Relaxed point defects in LuBiNa2Te4 (P2/c)

Each is one defect in a periodic cell, named by the atoms that it adds and removes. Nearby atoms may have rearranged, and its site needn't be the most stable one. Unless it was free, the lattice is the bulk crystal's, which may come from another functional.

One interstitial H atom (Bi4HLu4Na8Te16, net moment 1 μB), relaxed in r2SCAN+rVV10 with the lattice free:
33
Lattice="5.4113 -0.0782 7.2398 -2.4866 8.8743 7.1484 -2.416 -8.9637 7.2839" pbc="T T T"
Lu -0.604 1.069 1.838
Te 0.573 -1.083 3.661
Na 2.07 1.103 5.414
Bi -1.715 -5.825 5.588
Te -0.64 -3.292 7.092
Te -0.618 5.575 7.124
Te -0.674 1.103 7.187
Te 3.586 -1.123 7.255
Na 0.75 -1.023 8.854
Bi -3.047 -3.382 9.035
Na 0.851 3.299 9.031
Na 0.85 -5.615 9.067
Te 2.137 -3.034 10.742
Te -1.855 3.259 10.725
Te -1.793 -5.668 10.81
Te -1.849 -1.102 10.82
Te 2.314 0.976 10.851
Te 2.285 5.528 10.919
H 2.737 -4.598 11.644
Bi 3.512 3.252 12.616
Na -0.397 5.462 12.627
Na -0.353 -3.444 12.698
Lu -4.255 -1.179 12.674
Lu 3.528 -1.119 12.68
Na -0.393 1.027 12.655
Te 1.105 -1.192 14.519
Te 1.036 3.159 14.537
Te 1.13 -5.795 14.61
Te -2.971 0.761 14.621
Bi 2.292 5.501 16.206
Lu 2.309 0.975 16.285
Na -1.565 -1.348 16.38
Te -0.104 0.887 18.125
